Relaxed surfaces of Sm4Se4O21H12 (P1)

Miller indices refer to the conventional cell with roughly a = 9.3 Å, b = 7.1 Å, c = 7.1 Å, alpha = 105.1°, beta = 84.3°, gamma = 90.0°. A slab's termination, or an adsorbate's site, needn't be the most stable one. Unless it was free, the lattice is the bulk crystal's, which may come from another functional.

A (001) slab (24 H, 42 O, 8 Se and 8 Sm atoms), relaxed in r2SCAN+rVV10 with the first 31 atoms held:
82
Lattice="7.1684 0 0 0.1991 9.4262 0 0 0 28.3505" pbc="T T F"
O 3.751 8.728 11.748
O 7.224 4.044 11.849
Se 3.561 0.979 11.92
Se 0.158 5.716 12.003
H 2.931 3.857 12.74
H 6.664 8.569 12.721
H 1.429 3.577 12.982
H 5.161 8.37 12.959
O 0.11 1.592 13.188
O 3.556 6.306 13.272
O 2.292 3.569 13.447
O 6.013 8.327 13.436
H 6.463 1.384 13.674
H 0.852 1.546 13.828
H 4.399 6.35 13.767
H 2.896 6.039 13.966
O 4.823 1.435 14.385
H 3.862 1.349 14.599
Se 5.616 4.228 14.721
Se 2.2 8.87 14.726
O 2.16 1.129 14.923
O 5.809 5.897 14.889
H 0.995 5.872 15.115
O 1.906 5.722 15.407
O 5.46 0.94 15.587
O 6.93 3.585 15.613
O 3.497 8.261 15.65
O 0.964 8.431 15.806
Sm 2.106 3.424 15.949
O 4.412 3.839 15.872
Sm 5.82 8.068 15.954
O 6.518 0.616 7.536
H 5.571 0.801 7.707
Se 7.176 3.834 8.012
Se 3.733 8.528 8.043
O 3.734 0.763 8.27
O 0.187 5.481 8.27
H 2.56 5.403 8.374
O 3.391 5.152 8.795
O 6.991 0.416 8.89
O 1.26 3.124 8.955
O 5.902 3.299 9.044
O 4.971 7.826 9.011
O 2.441 7.99 9.035
Sm 3.585 2.933 9.371
Sm 7.278 7.601 9.366
Sm 7.18 1.852 10.687
Sm 3.711 6.498 10.695
O 2.326 1.545 10.872
O 1.41 6.196 10.94
O 4.885 1.52 10.982
O 6.033 6.299 11.041
O 3.878 4.185 11.331
O 0.39 8.92 11.284
H 1.304 8.798 11.576
H 4.759 4.01 11.686
Sm 5.706 2.352 17.418
Sm 2.243 7.006 17.387
O 3.383 1.894 17.576
O 7.083 6.565 17.576
O 0.87 2.18 17.698
O 4.57 6.869 17.727
O 6.019 0.017 17.868
O 2.507 4.715 17.904
H 7.147 9.323 18.119
H 3.427 4.575 18.173
O 2.092 9.232 18.449
O 5.592 4.525 18.545
Se 2.122 1.464 18.643
Se 5.831 6.185 18.679
H 1.581 4.384 19.237
H 5.288 9.094 19.185
H 3.908 8.783 19.836
O 5.494 2.13 19.879
H 0.208 4.103 19.91
O 2.011 6.871 19.857
O 1.1 4.413 20.111
O 4.794 9.098 20.054
H 5.048 1.291 20.165
H 1.566 6.042 20.171
H 1.564 7.629 20.247
H 5.06 2.874 20.307

A (001) slab (24 H, 42 O, 8 Se and 8 Sm atoms), relaxed in r2SCAN+rVV10 with the first 30 atoms held:
82
Lattice="7.1684 0 0 0.1991 9.4262 0 0 0 28.0526" pbc="T T F"
Sm 7.182 1.85 12.424
Sm 3.71 6.497 12.425
O 2.331 1.54 12.528
O 4.874 1.504 12.628
O 1.405 6.161 12.586
O 6.033 6.29 12.702
O 0.399 8.904 12.925
O 3.846 4.183 12.964
H 1.315 8.776 13.207
H 4.743 4.002 13.277
O 3.751 8.728 13.412
O 7.224 4.044 13.514
Se 3.561 0.979 13.584
Se 0.158 5.716 13.668
H 2.931 3.857 14.404
H 6.664 8.569 14.385
H 1.429 3.577 14.646
H 5.161 8.37 14.624
O 0.11 1.592 14.852
O 3.556 6.306 14.936
O 2.292 3.569 15.112
O 6.013 8.327 15.101
H 6.463 1.384 15.338
H 4.399 6.35 15.431
H 0.852 1.546 15.492
H 2.896 6.039 15.63
O 4.823 1.435 16.049
H 3.862 1.349 16.263
Se 5.616 4.228 16.386
Se 2.2 8.87 16.391
H 3.4 2.561 7.831
O 1.555 0.854 7.99
H 0.917 7.064 8.135
H 4.208 3.905 8.155
H 0.951 8.636 8.196
H 0.694 1.157 8.33
O 4.666 5.535 8.258
H 5.56 5.847 8.439
O 3.893 3.035 8.508
O 0.486 7.833 8.522
H 2.156 0.948 8.75
H 4.204 5.54 9.144
O 6.365 0.973 9.315
H 5.391 0.909 9.451
Se 7.124 3.778 9.714
Se 3.687 8.4 9.735
O 3.671 0.651 9.906
O 0.244 5.437 9.86
H 2.372 5.338 10.209
O 3.295 5.204 10.473
O 6.891 0.458 10.563
O 1.235 3.06 10.614
O 4.969 7.728 10.649
O 2.458 7.98 10.837
O 5.902 3.423 10.86
Sm 3.583 2.909 10.965
Sm 7.288 7.59 10.975
O 5.806 5.886 16.618
O 2.138 1.118 16.655
H 0.983 5.855 16.718
O 1.88 5.699 17.045
O 5.459 0.939 17.244
O 6.927 3.549 17.278
O 3.499 8.239 17.306
O 0.952 8.376 17.431
O 4.402 3.793 17.512
Sm 2.1 3.42 17.688
Sm 5.823 8.079 17.691
Sm 5.726 2.324 19.038
Sm 2.253 6.966 18.979
O 3.41 1.938 19.371
O 0.877 2.093 19.383
O 7.107 6.631 19.364
O 4.567 6.787 19.401
O 5.946 0.067 19.565
O 2.416 4.76 19.588
H 7.013 9.267 19.922
H 3.244 4.495 20.005
O 2.161 9.138 20.029
O 5.671 4.448 20.145
Se 2.115 1.354 20.33
Se 5.817 6.101 20.368
